Relaxed surfaces of LuMnSi (Pnma)

Miller indices refer to the conventional cell with roughly a = 6.8 Å, b = 4.0 Å, c = 7.8 Å. A slab's termination, or an adsorbate's site, needn't be the most stable one. Unless it was free, the lattice is the bulk crystal's, which may come from another functional.

A (101) slab (12 Lu, 12 Mn and 12 Si atoms), relaxed in r2SCAN:
36
Lattice="4.0174 0 0 0 10.3802 0 0 0 29.0473" pbc="T T F"
Si 1.004 7.788 7.734
Lu 3.013 9.841 7.762
Lu 1.004 4.969 7.897
Mn 3.013 2.665 8.535
Si 1.004 1.216 8.815
Mn 3.013 7.1 8.996
Mn 1.004 9.175 9.831
Si 3.013 4.713 9.934
Mn 1.004 3.237 10.409
Lu 3.013 0.943 10.955
Lu 1.004 6.394 11.119
Si 3.013 8.453 11.166
Si 1.004 1.928 12.752
Lu 3.013 4.003 12.762
Lu 1.004 9.396 13.011
Mn 3.013 7.138 13.471
Si 1.004 5.692 13.974
Mn 3.013 1.215 14.107
Mn 1.004 3.225 14.94
Si 3.013 9.129 15.073
Mn 1.004 7.683 15.576
Lu 3.013 5.424 16.036
Lu 1.004 0.438 16.286
Si 3.013 2.513 16.294
Si 1.004 6.368 17.881
Lu 3.013 8.427 17.928
Lu 1.004 3.497 18.092
Mn 3.013 1.204 18.638
Si 1.004 10.107 19.113
Mn 3.013 5.645 19.216
Mn 1.004 7.721 20.052
Si 3.013 3.224 20.231
Mn 1.004 1.776 20.512
Lu 3.013 9.852 21.151
Lu 1.004 4.98 21.285
Si 3.013 7.033 21.313

A (102) slab (16 Lu, 16 Mn and 16 Si atoms, net moment 2.3 μB), relaxed in r2SCAN with the first 20 atoms held:
48
Lattice="4.0174 0 0 0 15.6868 0 0 0 29.6276" pbc="T T F"
Si 1.004 6.051 11.977
Si 1.004 2.078 12.066
Lu 1.004 11.631 12.474
Mn 1.004 8.443 12.86
Lu 1.004 15.101 13.255
Mn 3.013 1.842 13.578
Mn 1.004 4.036 13.698
Lu 3.013 6.465 14.022
Mn 3.013 13.123 14.417
Lu 3.013 9.935 14.803
Si 3.013 3.801 15.211
Si 3.013 15.515 15.3
Si 1.004 11.93 15.375
Si 1.004 7.956 15.465
Lu 1.004 1.823 15.872
Mn 1.004 14.322 16.258
Lu 1.004 5.292 16.654
Mn 3.013 7.721 16.977
Mn 1.004 9.915 17.097
Lu 3.013 12.344 17.42
Mn 3.013 1.402 7.83
Lu 3.013 13.786 8.184
Si 1.004 0.086 8.594
Si 3.013 3.758 8.626
Si 1.004 11.845 8.849
Lu 1.004 5.722 9.076
Mn 1.004 2.538 9.401
Lu 1.004 9.197 9.84
Mn 3.013 11.626 10.255
Mn 1.004 13.858 10.342
Lu 3.013 0.575 10.671
Mn 3.013 7.209 10.961
Lu 3.013 4.079 11.437
Si 3.013 13.611 11.832
Si 3.013 9.597 11.863
Mn 3.013 3.324 17.854
Lu 3.013 0.155 18.201
Si 3.013 9.676 18.619
Si 3.013 5.726 18.734
Si 1.004 2.131 18.77
Si 1.004 13.861 18.8
Lu 1.004 7.656 19.192
Mn 1.004 4.483 19.464
Lu 1.004 11.215 19.901
Mn 3.013 13.64 20.337
Mn 1.004 0.126 20.418
Lu 3.013 2.589 20.789
Si 3.013 15.68 21.635

A (201) slab (16 Lu, 16 Mn and 16 Si atoms), relaxed in r2SCAN:
48
Lattice="4.0174 0 0 0 17.1075 0 0 0 26.7818" pbc="T T F"
Si 1.004 2.175 7.735
Mn 3.013 3.569 7.831
Mn 1.004 16.718 7.903
Lu 1.004 5.895 7.959
Lu 1.004 13.538 8.328
Si 1.004 8.616 8.629
Si 3.013 15.455 8.845
Lu 3.013 10.633 9.142
Lu 3.013 1.224 9.602
Mn 3.013 7.628 9.622
Si 3.013 5.07 9.835
Mn 1.004 3.538 9.87
Mn 3.013 13.502 10.609
Si 1.004 11.976 10.743
Lu 1.004 15.843 10.922
Mn 1.004 9.373 11.004
Lu 1.004 6.345 11.447
Si 1.004 1.601 11.648
Si 3.013 8.312 12.089
Lu 3.013 3.568 12.336
Mn 3.013 0.486 12.668
Lu 3.013 11.157 12.661
Si 3.013 14.933 12.79
Mn 1.004 13.422 12.864
Mn 3.013 6.38 13.918
Si 1.004 4.869 13.993
Mn 1.004 2.209 14.115
Lu 1.004 8.645 14.121
Lu 1.004 16.234 14.447
Si 1.004 11.49 14.693
Si 3.013 1.094 15.135
Lu 3.013 13.457 15.335
Mn 3.013 10.429 15.778
Lu 3.013 3.96 15.861
Si 3.013 7.826 16.039
Mn 1.004 6.3 16.173
Si 1.004 14.732 16.947
Mn 3.013 16.264 16.913
Lu 1.004 1.471 17.18
Mn 1.004 12.175 17.16
Lu 1.004 9.17 17.639
Si 1.004 4.347 17.937
Si 3.013 11.186 18.153
Lu 3.013 6.264 18.454
Lu 3.013 13.908 18.823
Mn 3.013 3.084 18.879
Si 3.013 0.52 19.048
Mn 1.004 16.233 18.952

A (112) slab (16 Lu, 16 Mn and 16 Si atoms), relaxed in r2SCAN:
48
Lattice="7.8898 0 0 -3.7986 10.4623 0 0 0 24.4128" pbc="T T F"
Mn 0.78 6.835 7.726
Si 2.234 2.277 7.777
Si -0.78 4.935 7.789
Lu 4.423 4.047 7.995
Lu 2.801 9.175 8.168
Mn -2.063 10.377 8.297
Mn 4.352 1.047 8.438
Lu -0.515 2.113 8.501
Lu -2.164 7.241 8.687
Si 3.014 6.436 8.821
Si 0.042 9.069 8.796
Mn 1.412 4.402 8.935
Mn -1.234 4.679 10.242
Si -3.61 10.444 10.307
Si 5.176 2.653 10.357
Lu 2.373 1.857 10.622
Lu 0.787 6.948 10.694
Mn 3.741 8.036 10.848
Mn -1.411 9.262 10.919
Lu 1.529 10.312 11.11
Lu 3.694 5.011 11.264
Si 0.931 4.202 11.482
Si -1.98 6.877 11.531
Mn -0.562 2.156 11.604
Mn 4.654 2.415 12.809
Si 3.161 0.369 12.931
Si 2.273 8.156 12.882
Lu -3.401 10.022 13.149
Lu -1.235 4.721 13.303
Mn 1.705 5.772 13.494
Mn 4.442 6.997 13.564
Lu -0.494 8.086 13.718
Lu 1.718 2.714 13.79
Si 6.806 1.918 14.056
Si 3.903 4.589 14.106
Mn 1.527 10.354 14.171
Mn 2.679 0.168 15.477
Si 0.25 5.964 15.616
Si -2.721 8.597 15.591
Lu 2.458 7.791 15.726
Lu 4.606 2.457 15.912
Mn -0.26 3.523 15.975
Mn 2.355 4.656 16.115
Lu 5.381 5.858 16.247
Lu 7.558 0.524 16.418
Si 1.858 2.293 16.635
Si 1.072 10.098 16.624
Mn -0.488 8.198 16.687

A (001) slab (8 Lu, 8 Mn and 8 Si atoms, net moment 2.7 μB), relaxed in r2SCAN:
24
Lattice="4.0174 0 0 0 6.7904 0 0 0 29.8822" pbc="T T F"
Lu 1.004 3.451 7.715
Si 3.013 1.561 8.185
Mn 3.013 5.864 8.569
Mn 1.004 0.96 9.516
Si 1.004 5.258 10.027
Lu 3.013 3.264 10.498
Lu 3.013 6.655 11.564
Si 1.004 1.872 12.067
Mn 1.004 4.388 12.491
Mn 3.013 2.407 13.471
Si 3.013 4.924 13.907
Lu 1.004 0.14 14.422
Lu 1.004 3.535 15.46
Si 3.013 1.529 15.975
Mn 3.013 5.802 16.411
Mn 1.004 0.992 17.391
Si 1.004 5.267 17.816
Lu 3.013 3.26 18.318
Lu 3.013 6.659 19.384
Si 1.004 1.863 19.856
Mn 1.004 4.355 20.366
Mn 3.013 2.468 21.314
Si 3.013 4.956 21.697
Lu 1.004 0.056 22.168
